Relaxed crystal structures

KOs2O6 (Fd-3m), relaxed in PBEsol:
{"group": "Fd-3m", "origin": 2, "cell": {"a": 10.093}, "sites": [["K", "8b", 0.375, 0.375, 0.375], ["Os", "16c", 0, 0, 0], ["O", "48f", 0.3153, 0.125, 0.125]]}

OsReO4 (Cmmm), relaxed in r2SCAN:
{"group": "Cmmm", "cell": {"a": 6.44, "b": 6.416, "c": 3.178}, "sites": [["Os", "2a", 0, 0, 0], ["Re", "2c", 0.5, 0, 0.5], ["O", "4g", 0.3072, 0, 0], ["O", "4j", 0, 0.1931, 0.5]]}

OsTcO4 (P21), relaxed in r2SCAN:
{"group": "P2_1", "cell": {"a": 5.662, "b": 4.803, "c": 5.511, "beta": 121.52}, "sites": [["Os", "2a", 0.2363, 0.995, 0.7669], ["Tc", "2a", 0.7654, 0.0061, 0.7322], ["O", "2a", 0.1159, 0.1944, -0.0038], ["O", "2a", 0.8845, 0.8004, 0.5042], ["O", "2a", 0.3896, 0.6807, 0.0473], ["O", "2a", 0.6099, 0.3222, 0.4505]]}

IrOs2O6 (P21/c), relaxed in r2SCAN:
{"group": "P2_1/c", "cell": {"a": 8.801, "b": 4.676, "c": 5.542, "beta": 122.75}, "sites": [["Ir", "2a", 0, 0, 0], ["Os", "4e", 0.6555, 0.9936, 0.0256], ["O", "4e", 0.5682, 0.2255, 0.2247], ["O", "4e", 0.7617, 0.7031, 0.3341], ["O", "4e", 0.8945, 0.1834, 0.2106]]}

OsO2 (P21/c), relaxed in r2SCAN:
{"group": "P2_1/c", "cell": {"a": 8.846, "b": 4.677, "c": 5.525, "beta": 122.86}, "sites": [["Os", "2a", 0, 0, 0], ["Os", "4e", 0.655, 0.9934, 0.0268], ["O", "4e", 0.5708, 0.2147, 0.2355], ["O", "4e", 0.7617, 0.6941, 0.3308], ["O", "4e", 0.8977, 0.1837, 0.2143]]}

GaOs2O6 (P21/c), relaxed in r2SCAN:
{"group": "P2_1/c", "cell": {"a": 8.592, "b": 4.665, "c": 5.531, "beta": 121.71}, "sites": [["Ga", "2a", 0, 0, 0], ["Os", "4e", 0.6585, 0.9926, 0.0225], ["O", "4e", 0.5679, 0.2326, 0.219], ["O", "4e", 0.7638, 0.71, 0.3299], ["O", "4e", 0.8925, 0.1875, 0.1988]]}

OsO2 (P21/c), relaxed in r2SCAN:
{"group": "P2_1/c", "cell": {"a": 4.968, "b": 4.532, "c": 5.6, "beta": 97.14}, "sites": [["Os", "4e", 0.2343, 0.0071, 0.1258], ["O", "4e", 0.9119, 0.2759, 0.123], ["O", "4e", 0.5854, 0.7857, 0.1306]]}

OsReO4 (P21212), relaxed in r2SCAN:
{"group": "P2_12_12", "cell": {"a": 4.568, "b": 4.812, "c": 5.644}, "sites": [["Os", "2a", 0, 0, 0.1374], ["Re", "2b", 0, 0.5, 0.6403], ["O", "4c", 0.1599, 0.7602, 0.8827], ["O", "4c", 0.1687, 0.7392, 0.3916]]}

IrOsO4 (Pmmm), relaxed in PBEsol:
{"group": "Pmmm", "cell": {"a": 6.329, "b": 6.304, "c": 3.166}, "sites": [["Os", "1a", 0, 0, 0], ["Os", "1d", 0.5, 0, 0.5], ["Ir", "1f", 0.5, 0.5, 0], ["Ir", "1g", 0, 0.5, 0.5], ["O", "2i", 0.308, 0, 0], ["O", "2k", 0.1906, 0.5, 0], ["O", "2n", 0, 0.1879, 0.5], ["O", "2p", 0.5, 0.3044, 0.5]]}

IrOsO4 (Pmmm), relaxed in r2SCAN:
{"group": "Pmmm", "cell": {"a": 6.349, "b": 6.328, "c": 3.177}, "sites": [["Os", "1a", 0, 0, 0], ["Os", "1d", 0.5, 0, 0.5], ["Ir", "1f", 0.5, 0.5, 0], ["Ir", "1g", 0, 0.5, 0.5], ["O", "2i", 0.3079, 0, 0], ["O", "2k", 0.1904, 0.5, 0], ["O", "2n", 0, 0.188, 0.5], ["O", "2p", 0.5, 0.3032, 0.5]]}
